Crystal record: Sr2Os4GeP3 (Amm2)

Sr2Os4GeP3 was modelled from Sr2Fe4GeP3 (Amm2; itself a constructed crystal) by replacing Fe by Os.

How was it computed?
VASP relaxed the cell in r2SCAN, with PBE PAW potentials (P, Ge_d, Sr_sv, Os), a 500 eV cutoff, Gaussian smearing of 0.1 eV. That geometry also served for the hybrid HSE06 (VASP). A copy was also relaxed with PBEsol (Quantum ESPRESSO) and the machine-learned potential MACE-MPA-0.

Computing times, on virtual CPUs of a shared AMD EPYC server
Method | k-points | One run
r2SCAN (VASP) | 6×7×7 | not given
r2SCAN (GPAW) | 6×7×7 | 9.6 min on 8 CPUs
PBEsol (Quantum ESPRESSO) | 6×7×7 | not given
r2SCAN+rVV10 (VASP) | 6×7×7 | not given
HSE06 (VASP) | 6×6×6 | not given
MACE-MPA-0 | n/a | under 1 s on 1 CPU
One run is the wall time to compute the 10-atom cell from scratch, at fixed geometry with those k-points, plus any analysis of its bands, orbitals and charges, which differs between methods. HSE06 (VASP) takes its exact exchange from every second k-point along each axis.

The formation energy's elemental references include orthorhombic P. HSE06 tends to make a metal's bands too wide and its moments too large, so a GGA is often nearer to measurement. The density of states is a broadened average over interpolated bands, and can be 20% or more from the value at the Fermi level itself.

Where are the atoms?
The crystal is orthorhombic (Amm2). Its primitive cell in extended XYZ format, in Å:
10
Lattice="5.8519 0 0 0 2.9257 5.3973 0 -2.9257 5.3973" pbc="T T T"
P 0 0 3.848
P 2.926 0 9.23
P 2.926 0 1.682
Os 1.477 -1.447 2.772
Os 4.375 1.447 2.772
Os 4.375 -1.447 2.772
Os 1.477 1.447 2.772
Ge 0 0 6.859
Sr 0 0 0.026
Sr 2.926 0 5.426

What does the calculation predict?
Formation energy (eV/atom): r2SCAN gives −0.643, PBEsol gives −0.569, MACE-MPA-0 gives −0.573
Volume per atom (Å³): r2SCAN gives 18.48, PBEsol gives 17.72, MACE-MPA-0 gives 19.07
Bulk modulus (GPa): MACE-MPA-0 gives 80
Density of states at E_F (states/eV per atom): r2SCAN gives 0.38, HSE06 gives 0.26, PBEsol gives 0.38

It has no band gap in r2SCAN, and the states at the Fermi level are mainly Os d. It has none in HSE06 either.

What is known of its stability?
At 0 K, MACE-MPA-0 finds no imaginary vibration in a supercell of 80 atoms.